Relaxed point defects in Sr2SnO3 (P21/c)

Each is one defect in a periodic cell, named by the atoms that it adds and removes. Nearby atoms may have rearranged, and its site needn't be the most stable one. Unless it was free, the lattice is the bulk crystal's, which may come from another functional.

O in place of one Sn atom (O49Sn15Sr32, charge -4), loosely relaxed in r2SCAN:
96
Lattice="0.1525 -10.6199 -7.4533 -0.1525 -10.6199 7.4533 -10.6707 0 -7.4591" pbc="T T T"
O -9.227 -11.58 -12.087
O -9.015 -7.773 -11.352
Sr -9.296 -13.461 -10.605
O -6.449 -13.034 -10.329
Sr -9.289 -9.87 -10.248
O -6.586 -9.845 -10.195
Sn -9.193 -6.299 -9.923
Sn -6.57 -11.568 -8.868
O -8.574 -11.798 -8.772
O -9.789 -18.435 -8.642
O -9.243 -15.1 -8.558
Sr -6.632 -15.155 -8.546
O -9.467 -7.707 -8.353
O -4.203 -7.682 -8.378
O -9.162 -4.255 -8.19
Sr -6.731 -8.137 -8.012
O -2.616 -10.299 -7.102
Sr -3.772 -12.98 -6.964
Sr -9.323 -13.24 -6.875
Sr -9.311 -2.308 -6.806
O -6.351 -13.527 -6.604
O -6.408 -16.7 -6.532
O -6.697 -6.131 -6.353
Sr -9.357 -6.035 -6.399
O -6.345 -2.868 -6.413
Sr -9.182 -18.296 -6.28
Sr -3.985 -6.134 -6.298
Sn -9.449 -9.726 -6.076
Sn -4.255 -9.692 -6.134
O -7.447 -9.488 -6.057
O -7.258 -19.715 -6.015
O -0.253 -8.964 -5.905
Sn -6.6 -15.036 -5.16
Sn -1.203 -14.893 -5.152
O -3.227 -14.667 -5.212
Sr -1.015 -11.049 -5.239
O -3.273 -4.059 -5.165
O -8.567 -14.635 -5.09
O -8.66 -4.088 -5.096
Sn -6.675 -4.36 -5.001
Sr -6.913 -0.614 -4.979
Sr -6.712 -11.542 -4.876
O -3.579 -8.247 -4.793
O -9.355 -11.42 -4.703
O -4.112 -11.367 -4.748
O -9.551 -8.222 -4.603
O -4.022 -18.849 -4.465
Sr -6.901 -7.825 -4.302
Sr -1.191 -7.621 -4.264
Sr -6.553 -18.331 -4.159
Sr -4.174 -2.899 -3.263
Sr -3.918 -13.42 -3.203
Sr -9.245 -13.49 -3.056
O -1.192 -13.132 -2.765
O -6.617 -9.815 -2.797
O -1.32 -9.823 -2.81
O -6.44 -12.991 -2.74
Sr -3.894 -9.745 -2.748
Sr -9.507 -9.795 -2.574
Sr -3.946 -20.494 -2.454
Sn -9.467 -6.219 -2.398
O -2.03 -17.128 -2.28
Sn -4.041 -16.812 -2.345
Sn -3.947 -6.25 -2.346
O -7.308 -16.999 -2.179
O -7.461 -6.647 -2.219
O -1.939 -6.449 -2.218
O -3.195 -1.491 -1.677
O -3.368 -11.742 -1.452
Sn -1.33 -11.551 -1.455
O -8.646 -11.7 -1.359
Sn -6.639 -11.454 -1.369
Sn -1.268 -0.932 -1.341
Sr -1.094 -4.391 -1.244
Sr -1.289 -15.162 -1.076
O -4.022 -15.098 -0.966
Sr -6.769 -14.993 -1.017
O -4.074 -4.567 -1.046
O -4.081 -7.754 -0.916
Sr -6.476 -8.198 -0.543
Sr -1.288 -8.147 -0.535
Sr -1.517 -18.851 -0.43
Sr -4.054 -13.041 0.565
O -1.187 -2.845 0.798
O -1.143 -13.537 0.909
O -1.642 -16.686 0.972
O -1.363 -6.085 1.024
Sr -3.993 -6.1 1.102
Sn -4.041 -9.675 1.493
O -2.014 -9.427 1.465
Sn -1.393 -15.054 2.314
Sr -1.378 -11.54 2.669
O -4.021 -11.423 2.734
Sr -1.421 -7.789 3.24
O -0.943 -13.01 4.648
O -1.51 -9.878 4.694

O in place of one Sn atom (O49Sn15Sr32, charge -3, atomic moments summing to 0.7 μB), loosely relaxed in r2SCAN:
96
Lattice="0.1525 -10.6199 -7.4533 -0.1525 -10.6199 7.4533 -10.6707 0 -7.4591" pbc="T T T"
O -9.43 -11.599 -12.185
O -10.065 -7.607 -11.397
Sr -9.111 -9.65 -10.739
Sr -9.312 -13.429 -10.619
O -6.495 -9.845 -10.304
Sn -9.396 -6.266 -9.93
O -8.637 -11.739 -8.953
Sn -6.625 -11.568 -8.995
Sr -6.657 -15.159 -8.576
O -9.277 -15.104 -8.538
O -9.419 -7.683 -8.363
O -4.194 -7.715 -8.416
O -9.616 -18.393 -8.335
O -9.167 -4.291 -8.186
Sr -6.774 -8.161 -8.129
Sr -3.956 -13.126 -6.955
Sr -9.249 -13.202 -6.896
Sr -9.403 -2.371 -6.811
O -6.531 -13.543 -6.563
O -6.537 -16.693 -6.465
O -6.707 -6.105 -6.521
O -6.474 -2.842 -6.532
Sr -9.334 -6.066 -6.396
Sr -4.083 -6.122 -6.362
Sn -4.009 -9.768 -6.127
Sn -9.307 -9.737 -6.136
O -7.269 -9.475 -6.074
O -1.977 -9.459 -6.052
Sr -9.319 -17.323 -5.998
O -8.095 -19.405 -5.51
Sn -1.3 -15.007 -5.167
O -8.74 -14.913 -5.158
O -3.33 -14.785 -5.227
Sr -7.003 -0.489 -5.161
Sn -6.705 -15.053 -5.108
Sn -6.699 -4.304 -5.076
O -8.701 -4.124 -5.066
Sr -6.688 -11.508 -4.855
Sr -1.227 -11.474 -4.89
O -4.046 -11.473 -4.771
O -9.292 -11.47 -4.729
O -4.304 -8.295 -4.688
O -9.493 -8.239 -4.685
Sr -6.319 -18.395 -4.347
Sr -6.789 -7.798 -4.297
Sr -1.683 -7.809 -4.244
Sr -4.032 -13.5 -3.198
Sr -4.104 -2.81 -3.25
Sr -9.329 -13.545 -3.071
O -6.59 -2.429 -3.001
O -1.241 -13.085 -2.813
O -6.818 -9.888 -2.791
O -1.551 -9.887 -2.759
O -6.574 -13.037 -2.743
Sr -3.963 -20.423 -2.594
Sr -9.461 -9.752 -2.638
O -7.489 -17.17 -2.505
Sr -4.174 -9.76 -2.517
Sn -4.013 -16.826 -2.355
Sn -4.114 -6.212 -2.386
O -7.495 -6.58 -2.257
Sn -9.501 -6.249 -2.305
O -2.005 -17.101 -2.227
O -2.132 -6.608 -2.124
O -3.489 -11.857 -1.46
O -3.295 -1.266 -1.494
O -8.845 -11.719 -1.38
Sn -6.825 -11.523 -1.366
Sn -1.444 -11.549 -1.426
Sn -1.288 -0.907 -1.304
Sr -1.227 -4.489 -1.203
Sr -6.869 -15.13 -1.118
O -4.119 -4.512 -1.055
O -4.045 -15.136 -0.971
Sr -1.324 -15.077 -1.047
O -4.588 -7.684 -1.033
Sr -1.113 -8.263 -0.617
Sr -1.388 -18.761 -0.531
Sr -7.011 -8.225 -0.338
Sr -4.186 -13.039 0.556
O -1.289 -2.907 0.836
O -1.378 -6.102 0.947
O -1.575 -16.775 1.03
O -1.028 -13.628 1.009
Sr -4.034 -6.225 0.981
O -5.738 -9.464 1.327
Sn -3.755 -9.67 1.451
O -1.676 -9.44 1.497
O -3.468 -14.676 2.234
Sn -1.457 -15.112 2.388
Sr -1.257 -11.585 2.622
O -3.832 -11.393 2.662
O -3.853 -8.152 2.878
Sr -1.352 -7.725 3.208
O -1.059 -12.982 4.735
O -1.447 -9.821 4.783

Sr in place of one O atom (O47Sn16Sr33, charge +2), loosely relaxed in r2SCAN:
96
Lattice="0.1525 -10.6199 -7.4533 -0.1525 -10.6199 7.4533 -10.6707 0 -7.4591" pbc="T T T"
O -9.199 -11.564 -12.2
O -9.395 -8.324 -12.127
Sr -9.391 -13.581 -10.654
O -6.699 -9.944 -10.245
Sr -9.289 -9.968 -10.132
Sn -9.161 -6.275 -9.861
O -8.64 -11.948 -8.969
O -3.234 -11.839 -8.878
Sn -6.638 -11.596 -8.778
Sr -6.594 -15.099 -8.687
O -9.207 -4.562 -8.548
O -9.524 -18.347 -8.386
O -9.356 -15.17 -8.447
O -9.217 -7.791 -8.427
O -4.058 -7.77 -8.155
Sr -6.636 -8.169 -8.006
Sr -3.929 -13.201 -6.963
Sr -9.406 -13.039 -6.949
Sr -9.375 -2.521 -6.924
O -6.666 -13.476 -6.721
O -6.67 -6.127 -6.492
O -6.44 -2.961 -6.523
Sr -9.47 -16.806 -6.342
O -6.864 -16.736 -6.283
Sr -9.265 -6.217 -6.343
Sn -9.266 -20.458 -6.19
Sn -3.993 -9.773 -6.082
Sr -3.965 -6.188 -6.146
Sn -9.333 -9.746 -5.987
O -7.341 -9.435 -6.004
O -2.012 -9.389 -5.91
O -3.351 -15.197 -5.51
Sn -1.282 -15.096 -5.252
Sn -6.999 -14.79 -5.189
O -8.986 -14.691 -5.209
O -8.71 -4.16 -5.186
O -3.31 -4.025 -5.178
Sn -6.685 -4.464 -5.107
Sr -1.204 -11.451 -4.956
Sr -4.908 -16.708 -4.778
O -3.889 -11.595 -4.805
Sr -6.619 -11.439 -4.763
Sr -6.742 -1.064 -4.805
O -9.309 -11.412 -4.681
O -9.596 -8.26 -4.567
O -4.324 -8.346 -4.595
O -4.492 -18.951 -4.471
Sr -7.101 -18.719 -4.295
Sr -6.755 -7.839 -4.227
Sr -1.202 -7.835 -4.208
Sr -9.513 -13.406 -3.192
Sr -3.988 -2.799 -3.198
Sr -3.859 -13.395 -3.14
O -1.179 -13.061 -2.787
Sn -3.971 -6.187 -2.796
O -6.439 -2.447 -2.759
O -6.28 -12.951 -2.658
O -6.84 -9.854 -2.692
O -1.243 -9.889 -2.71
Sr -4.116 -20.397 -2.502
O -7.259 -17.074 -2.503
Sr -9.479 -9.839 -2.515
Sr -4.076 -9.693 -2.528
O -7.524 -6.447 -2.37
Sn -9.544 -6.225 -2.38
O -1.892 -17.168 -2.104
Sn -3.884 -16.855 -1.994
O -2.128 -6.803 -1.988
O -4.804 -7.531 -1.486
O -8.738 -11.923 -1.436
O -3.387 -11.773 -1.4
Sn -1.366 -11.571 -1.37
Sn -1.373 -0.926 -1.412
Sn -6.747 -11.488 -1.256
O -3.978 -4.565 -1.295
Sr -1.194 -4.509 -1.345
Sr -6.713 -15.024 -1.152
Sr -1.302 -15.078 -0.951
O -3.928 -15.164 -0.789
Sr -6.978 -8.07 -0.654
Sr -0.907 -8.384 -0.549
Sr -1.319 -18.869 -0.423
Sr -3.408 -6.485 0.181
Sr -4.129 -13.088 0.566
O -1.087 -6.1 0.831
O -1.284 -2.982 0.785
O -1.402 -16.738 1.124
O -1.136 -13.536 1.079
Sn -4.288 -9.614 1.398
O -2.295 -9.102 1.368
Sn -1.472 -15.018 2.484
Sr -1.495 -11.373 2.523
O -4.134 -11.344 2.599
Sr -1.361 -7.757 3.286
O -1.301 -12.97 4.537
O -1.567 -9.829 4.685

Sr in place of one O atom (O47Sn16Sr33, charge +4), loosely relaxed in r2SCAN:
96
Lattice="0.1525 -10.6199 -7.4533 -0.1525 -10.6199 7.4533 -10.6707 0 -7.4591" pbc="T T T"
O -9.035 -11.649 -12.411
Sr -8.828 -9.599 -11.342
Sr -9.294 -13.464 -10.723
O -6.522 -9.855 -10.495
Sn -9.293 -6.376 -9.898
O -7.282 -6.655 -9.779
O -8.615 -11.798 -9.015
Sn -6.581 -11.471 -9.004
O -3.121 -11.797 -8.87
Sr -6.519 -15.045 -8.703
Sr -9.974 -9.925 -8.746
O -9.333 -4.605 -8.734
O -9.217 -15.229 -8.402
O -9.528 -18.561 -8.325
O -9.654 -7.618 -8.297
Sr -6.573 -8.198 -7.958
Sr -9.144 -13.179 -6.951
Sn -9.516 -20.242 -6.852
Sr -3.94 -13.007 -6.919
Sr -9.238 -2.547 -6.905
O -6.509 -13.43 -6.663
O -6.5 -2.995 -6.613
O -6.672 -6.167 -6.483
Sr -9.178 -16.799 -6.375
O -6.487 -16.586 -6.445
Sr -3.988 -6.15 -6.359
Sr -9.398 -6.233 -6.293
O -2.04 -9.477 -6.138
Sn -4.036 -9.73 -6.028
O -7.917 -19.314 -5.878
O -7.305 -9.44 -5.878
Sn -9.297 -9.727 -5.835
Sn -6.575 -14.877 -5.168
O -8.608 -14.782 -5.167
O -3.209 -14.636 -5.217
O -8.696 -4.22 -5.159
O -3.184 -4.143 -5.166
Sn -1.199 -14.969 -5.136
Sn -6.681 -4.463 -5.142
Sr -6.588 -0.961 -5.014
Sr -1.139 -11.381 -4.893
Sr -6.646 -11.486 -4.7
O -9.322 -11.416 -4.57
O -3.98 -11.395 -4.612
O -4.104 -8.207 -4.576
O -9.576 -8.18 -4.526
Sr -1.509 -7.748 -4.408
Sr -6.343 -18.206 -4.286
Sr -6.599 -7.752 -4.231
Sr -9.451 -13.566 -3.269
Sr -3.869 -13.496 -3.195
O -0.629 -9.604 -3.193
Sr -3.918 -2.824 -3.188
O -6.442 -2.373 -2.91
O -1.232 -13.173 -2.715
Sr -4.013 -20.421 -2.62
Sr -9.408 -9.773 -2.65
O -6.611 -9.83 -2.642
Sr -4.046 -9.789 -2.564
O -7.095 -12.897 -2.52
O -2.002 -6.339 -2.451
O -2.071 -17.178 -2.393
Sn -4.065 -16.851 -2.367
Sn -4.036 -6.15 -2.406
Sn -9.427 -6.304 -2.342
O -7.437 -6.576 -2.228
O -3.505 -11.873 -1.362
Sn -1.269 -0.901 -1.434
Sr -1.255 -15.25 -1.265
Sr -6.792 -15.135 -1.221
Sn -6.643 -11.426 -1.183
Sn -1.522 -11.933 -1.102
Sr -1.322 -4.357 -1.148
O -4.035 -15.184 -1.013
O -4.005 -4.453 -1.025
O -4.27 -18.36 -0.94
O -4.153 -7.667 -0.95
Sr -1.545 -18.777 -0.633
O -8.621 -10.93 -0.603
Sr -1.595 -7.887 -0.601
Sr -6.674 -8.093 -0.503
O -1.348 -13.394 0.527
Sr -4.164 -13.214 0.564
O -1.376 -16.725 0.95
O -1.04 -2.879 0.886
O -1.433 -6.055 0.96
Sr -4.039 -6.025 1.083
O -2.097 -9.464 1.243
Sn -4.112 -9.66 1.38
Sn -1.343 -14.943 2.136
O -4.054 -11.423 2.645
Sr -1.447 -11.449 2.577
O -4.121 -8.168 2.841
Sr -1.507 -7.806 3.112
O -1.246 -13.028 4.599
O -1.495 -9.849 4.639

Sr in place of one O atom (O47Sn16Sr33, charge -2), loosely relaxed in r2SCAN:
96
Lattice="0.1525 -10.6199 -7.4533 -0.1525 -10.6199 7.4533 -10.6707 0 -7.4591" pbc="T T T"
O -9.26 -11.579 -12.508
O -9.527 -8.341 -11.993
Sr -9.258 -13.61 -10.868
Sn -9.309 -6.113 -10.254
O -6.511 -9.944 -10.17
Sr -9.423 -9.541 -9.804
O -7.549 -6.875 -9.449
O -8.871 -11.868 -9.343
Sn -6.881 -11.65 -9.053
O -3.258 -11.807 -8.927
O -10.295 -7.326 -8.934
O -9.238 -4.466 -8.749
O -9.973 -17.998 -8.352
Sr -6.707 -15.091 -8.398
O -3.991 -7.74 -8.273
O -9.199 -15.001 -8.097
Sr -6.454 -8.344 -7.792
Sr -9.539 -12.876 -7.114
Sr -9.449 -2.501 -7.134
Sr -3.466 -13.365 -6.97
Sr -9.267 -6.288 -6.896
O -6.605 -6.218 -6.53
Sr -9.376 -16.779 -6.356
O -5.683 -14.206 -6.408
Sn -9.132 -9.678 -6.364
O -6.801 -16.814 -6.199
Sr -3.986 -6.138 -6.236
Sr -6.101 -11.875 -6.064
Sn -3.829 -9.721 -6.141
O -1.816 -9.509 -6.063
Sn -9.356 -20.336 -6.048
Sr -4.234 -16.64 -5.983
O -7.363 -20.021 -5.863
O -8.737 -4.201 -5.559
O -7.033 -9.586 -5.524
Sn -6.773 -4.525 -5.192
O -7.992 -13.036 -5.129
O -3.21 -4.127 -5.073
O -3.032 -14.797 -5.004
Sr -6.675 -0.922 -4.987
Sn -6.889 -14.997 -4.799
O -3.839 -11.475 -4.822
Sr -1.205 -11.524 -4.79
O -4.472 -18.9 -4.706
O -4.095 -8.247 -4.726
Sr -1.332 -7.834 -4.261
Sr -6.824 -18.411 -4.14
Sr -6.791 -7.697 -4.069
Sr -7.751 -11.087 -3.808
O -9.301 -7.919 -3.672
Sr -9.617 -13.662 -3.299
Sr -3.982 -13.471 -3.177
Sr -4.069 -2.853 -3.193
O -6.648 -2.487 -3.042
O -1.434 -9.911 -2.819
Sr -4.052 -20.391 -2.706
O -1.068 -13.034 -2.713
Sr -4.101 -9.873 -2.736
O -2.026 -17.145 -2.519
O -2.257 -6.611 -2.459
Sn -4.038 -16.901 -2.356
O -6.215 -12.794 -2.386
Sn -9.373 -6.205 -2.447
O -6.565 -9.746 -2.196
Sn -4.208 -6.246 -2.249
Sr -9.76 -9.494 -1.951
O -7.438 -6.576 -1.925
O -8.823 -11.795 -1.738
Sn -1.389 -0.962 -1.45
O -3.377 -11.78 -1.434
Sn -1.365 -11.496 -1.359
Sr -6.721 -15.164 -1.277
Sr -1.2 -15.151 -1.265
Sr -1.278 -4.731 -1.309
O -3.833 -4.455 -1.208
O -3.923 -15.205 -1.058
Sn -6.825 -11.512 -0.946
Sr -1.612 -18.645 -0.558
O -4.224 -7.497 -0.575
Sr -1.675 -8.096 -0.533
Sr -6.6 -8.122 -0.301
Sr -3.988 -13.194 0.481
O -1.39 -13.44 0.711
O -1.153 -3.076 0.703
O -6.394 -13.738 0.865
O -1.526 -16.703 1.021
O -1.245 -6.152 0.999
Sn -4.197 -9.697 1.328
O -2.207 -9.353 1.52
Sn -1.349 -14.946 2.203
Sn -1.19 -4.482 2.282
Sr -1.535 -11.402 2.529
O -4.131 -11.418 2.691
Sr -1.075 -7.838 3.081
O -1.33 -13.015 4.511
O -1.552 -9.811 4.754

Sr in place of one O atom (O47Sn16Sr33, charge -4), loosely relaxed in r2SCAN:
96
Lattice="0.1525 -10.6199 -7.4533 -0.1525 -10.6199 7.4533 -10.6707 0 -7.4591" pbc="T T T"
O -9.327 -11.5 -12.545
O -9.502 -8.336 -11.997
Sr -9.226 -13.508 -10.889
O -6.457 -9.918 -10.171
Sn -9.334 -6.147 -10.133
Sr -9.34 -9.52 -9.823
O -7.506 -6.835 -9.518
O -8.835 -11.823 -9.334
Sn -6.831 -11.617 -9.002
O -3.064 -11.788 -8.86
O -10.275 -17.709 -8.721
O -10.205 -7.36 -8.73
O -9.229 -4.399 -8.708
Sr -6.646 -15.19 -8.514
O -3.968 -7.747 -8.168
O -9.11 -15.022 -8.147
Sr -6.423 -8.233 -7.886
Sr -9.489 -12.94 -7.145
Sr -9.466 -2.518 -7.062
Sr -3.466 -13.284 -6.975
Sr -9.266 -16.902 -6.598
O -5.716 -14.278 -6.488
Sn -8.773 -9.796 -6.499
Sr -9.349 -6.443 -6.534
O -6.616 -6.224 -6.456
O -6.151 -3.148 -6.411
O -6.678 -16.939 -6.305
Sr -4.004 -6.102 -6.214
Sn -9.281 -20.303 -6.105
Sr -4.169 -16.55 -6.149
Sn -3.901 -9.718 -6.079
Sr -6.145 -11.932 -6.013
O -1.878 -9.521 -6.041
O -7.289 -20.039 -5.81
O -8.734 -4.168 -5.548
O -6.953 -9.774 -5.252
Sn -1.111 -15.124 -5.089
O -8.034 -13.131 -5.145
O -3.207 -4.13 -5.068
O -3.092 -14.75 -4.969
Sn -6.799 -4.536 -5.05
Sr -6.567 -0.93 -4.956
Sn -6.955 -15.072 -4.885
O -3.868 -11.501 -4.785
Sr -1.239 -11.519 -4.797
O -4.12 -8.253 -4.632
O -4.147 -18.753 -4.495
Sr -1.306 -7.852 -4.306
Sr -6.7 -18.361 -4.157
Sr -6.747 -7.774 -4.064
O -9.483 -7.597 -4.055
Sr -7.851 -11.302 -3.645
Sr -9.747 -13.788 -3.376
Sr -4.083 -13.512 -3.129
O -10.134 -11.4 -3.133
Sr -3.891 -2.812 -3.138
O -6.678 -2.507 -3.07
O -0.987 -13.059 -2.756
O -1.397 -9.889 -2.793
Sn -9.335 -6.012 -2.658
Sr -4.01 -20.456 -2.552
Sr -4.184 -9.935 -2.647
O -2.203 -17.035 -2.483
O -2.157 -6.539 -2.509
Sn -4.185 -16.889 -2.269
O -6.371 -12.871 -2.328
Sn -4.124 -6.24 -2.337
O -6.67 -9.741 -2.23
Sr -9.568 -9.203 -2.136
O -7.63 -6.852 -1.858
O -3.294 -11.846 -1.477
Sn -1.297 -11.528 -1.39
Sr -1.194 -15.218 -1.238
Sr -1.267 -4.705 -1.208
Sr -6.798 -15.116 -1.141
O -3.829 -4.528 -1.109
O -3.985 -15.17 -0.979
Sn -6.732 -11.491 -0.774
O -4.156 -7.634 -0.799
Sr -1.648 -18.698 -0.572
Sr -1.664 -8.141 -0.572
Sr -6.466 -8.259 -0.29
Sr -3.944 -13.12 0.533
O -1.305 -13.484 0.742
O -1.161 -3.055 0.858
O -1.55 -16.747 1.041
O -1.442 -6.158 1.026
Sn -4.077 -9.627 1.51
O -2.059 -9.396 1.508
Sn -1.351 -14.993 2.211
Sr -1.194 -11.316 2.61
O -4.066 -11.368 2.785
Sr -1.419 -7.76 3.197
O -1.49 -13.276 4.598
O -1.634 -9.679 4.842
Sn -1.258 -11.57 5.862

Sr in place of one O atom (O47Sn16Sr33, charge +3, atomic moments summing to 0.5 μB), loosely relaxed in r2SCAN:
96
Lattice="0.1525 -10.6199 -7.4533 -0.1525 -10.6199 7.4533 -10.6707 0 -7.4591" pbc="T T T"
O -9.257 -11.528 -12.274
O -9.413 -8.396 -12.214
Sr -9.43 -13.608 -10.653
O -6.736 -9.955 -10.283
Sr -9.316 -9.967 -10.113
Sn -9.162 -6.283 -9.853
O -8.644 -11.969 -9.011
O -3.196 -11.828 -8.845
Sn -6.652 -11.583 -8.783
Sr -6.591 -15.096 -8.724
O -9.205 -4.58 -8.562
O -9.371 -15.182 -8.466
O -9.543 -18.373 -8.362
O -9.216 -7.799 -8.422
O -4.029 -7.762 -8.148
Sr -6.622 -8.166 -7.993
Sr -3.935 -13.211 -6.967
Sr -9.405 -13.037 -6.96
Sr -9.365 -2.574 -6.938
O -6.657 -13.488 -6.753
O -6.662 -6.126 -6.48
O -6.452 -2.959 -6.51
Sr -9.484 -16.789 -6.352
O -6.877 -16.77 -6.267
Sr -9.261 -6.237 -6.325
Sn -9.259 -20.493 -6.197
Sn -3.931 -9.778 -6.089
Sr -3.969 -6.167 -6.145
Sn -9.307 -9.754 -6.014
O -7.314 -9.431 -5.994
O -1.917 -9.435 -5.929
O -3.336 -15.192 -5.515
Sn -6.991 -14.797 -5.212
O -8.976 -14.688 -5.224
O -8.712 -4.168 -5.17
O -3.304 -4.015 -5.161
Sn -6.685 -4.469 -5.093
Sr -1.269 -11.513 -4.89
Sr -4.89 -16.706 -4.797
O -3.881 -11.591 -4.789
Sr -6.605 -11.441 -4.77
Sr -6.712 -1.09 -4.775
O -9.299 -11.41 -4.694
O -9.602 -8.266 -4.606
O -4.245 -8.344 -4.611
O -4.529 -18.958 -4.45
Sr -7.107 -18.688 -4.27
Sr -6.712 -7.839 -4.226
Sr -1.237 -7.841 -4.208
Sr -9.49 -13.403 -3.203
Sr -3.951 -2.785 -3.174
Sr -3.887 -13.404 -3.114
O -1.197 -13.055 -2.752
Sn -3.97 -6.177 -2.8
O -6.398 -2.427 -2.752
O -6.829 -9.857 -2.691
O -1.265 -9.891 -2.697
O -6.298 -12.946 -2.636
Sr -9.474 -9.828 -2.564
Sr -4.112 -20.405 -2.491
O -7.258 -17.086 -2.488
Sr -4.072 -9.694 -2.53
O -7.539 -6.469 -2.373
Sn -9.559 -6.25 -2.374
O -1.916 -17.127 -2.141
Sn -3.911 -16.843 -1.998
O -2.127 -6.791 -1.993
O -4.806 -7.53 -1.495
O -8.767 -11.909 -1.434
O -3.414 -11.765 -1.38
Sr -1.191 -4.494 -1.353
Sn -1.344 -0.88 -1.367
Sn -1.392 -11.562 -1.335
Sn -6.777 -11.484 -1.254
O -3.984 -4.563 -1.301
Sr -6.708 -15.032 -1.142
Sr -1.321 -15.061 -0.953
O -3.946 -15.149 -0.794
Sr -6.972 -8.061 -0.668
Sr -1.366 -18.813 -0.46
Sr -0.911 -8.375 -0.539
Sr -3.399 -6.476 0.165
Sr -4.135 -13.085 0.583
O -1.081 -6.103 0.837
O -1.278 -2.976 0.761
O -1.417 -16.73 1.128
O -1.136 -13.527 1.081
Sn -4.292 -9.609 1.422
O -2.307 -9.099 1.375
Sn -1.425 -4.47 2.184
Sn -1.465 -15.011 2.481
Sr -1.483 -11.368 2.543
O -4.141 -11.343 2.617
Sr -1.361 -7.747 3.275
O -1.25 -12.933 4.604
O -1.567 -9.809 4.699

Sr in place of one O atom (O47Sn16Sr33, charge -3, atomic moments summing to 0.5 μB), relaxed in r2SCAN:
96
Lattice="0.1525 -10.6199 -7.4533 -0.1525 -10.6199 7.4533 -10.6707 0 -7.4591" pbc="T T T"
O -9.316 -11.509 -12.545
O -9.497 -8.337 -12.016
Sr -9.244 -13.509 -10.908
O -6.472 -9.944 -10.19
Sn -9.265 -6.156 -10.09
Sr -9.337 -9.521 -9.831
O -7.443 -6.844 -9.498
O -8.854 -11.828 -9.348
Sn -6.85 -11.632 -9.024
O -3.073 -11.802 -8.85
O -10.206 -7.33 -8.732
O -9.228 -4.423 -8.7
O -10.207 -17.781 -8.64
Sr -6.658 -15.162 -8.481
O -9.118 -15.026 -8.051
Sr -6.401 -8.253 -7.848
Sr -9.528 -12.906 -7.163
Sr -9.459 -2.523 -7.055
Sr -3.439 -13.292 -6.953
Sr -9.329 -16.896 -6.536
Sn -8.822 -9.813 -6.491
Sr -9.334 -6.435 -6.517
O -6.61 -6.224 -6.451
O -5.662 -14.276 -6.411
O -6.143 -3.152 -6.416
Sr -4.001 -6.095 -6.255
O -6.716 -16.889 -6.247
Sr -4.116 -16.578 -6.178
Sn -9.292 -20.315 -6.12
Sn -3.895 -9.718 -6.063
Sr -6.159 -11.926 -6.04
O -1.874 -9.511 -6.05
O -7.296 -20.051 -5.842
O -8.723 -4.174 -5.533
O -6.936 -9.742 -5.316
O -8.073 -13.241 -5.187
Sn -1.114 -15.137 -5.066
O -3.23 -4.137 -5.067
Sn -6.781 -4.535 -5.042
Sr -6.577 -0.948 -4.982
Sn -6.895 -15.052 -4.885
O -3.097 -14.78 -4.945
O -3.872 -11.494 -4.82
Sr -1.226 -11.505 -4.805
O -4.109 -8.249 -4.624
O -4.155 -18.759 -4.471
Sr -1.314 -7.856 -4.308
Sr -6.7 -18.417 -4.153
Sr -6.761 -7.761 -4.062
O -9.459 -7.6 -4.023
Sr -7.859 -11.305 -3.721
Sr -9.749 -13.761 -3.337
O -10.132 -11.41 -3.172
Sr -4.044 -13.467 -3.123
Sr -3.911 -2.816 -3.129
O -6.687 -2.513 -3.071
O -1.021 -13.053 -2.759
O -1.39 -9.876 -2.798
O -1.343 -2.678 -2.845
Sr -4.218 -9.913 -2.629
Sn -9.346 -6.036 -2.602
Sr -4.021 -20.462 -2.543
O -2.131 -17.028 -2.49
O -2.135 -6.511 -2.517
Sn -4.122 -16.827 -2.352
O -6.363 -12.864 -2.404
Sn -4.114 -6.231 -2.362
O -6.761 -9.726 -2.241
Sr -9.564 -9.259 -2.122
O -7.562 -6.766 -1.875
O -3.299 -11.808 -1.466
Sn -1.303 -11.502 -1.403
Sr -1.202 -15.193 -1.217
Sr -1.272 -4.712 -1.178
Sr -6.769 -15.113 -1.105
O -3.838 -4.549 -1.078
O -3.96 -15.14 -0.992
O -4.157 -18.312 -0.855
O -4.17 -7.665 -0.854
Sn -6.764 -11.501 -0.821
Sr -1.655 -18.696 -0.593
Sr -1.665 -8.142 -0.58
Sr -6.497 -8.228 -0.296
Sr -3.944 -13.096 0.545
O -1.308 -13.474 0.789
O -1.153 -3.059 0.883
O -1.552 -16.738 1.031
O -1.466 -6.169 1.037
Sn -4.099 -9.627 1.514
O -2.083 -9.399 1.491
Sn -1.382 -14.992 2.232
Sr -1.218 -11.323 2.599
O -4.068 -11.376 2.777
Sr -1.388 -7.791 3.186
O -1.64 -9.701 4.844
Sn -1.277 -11.585 5.878
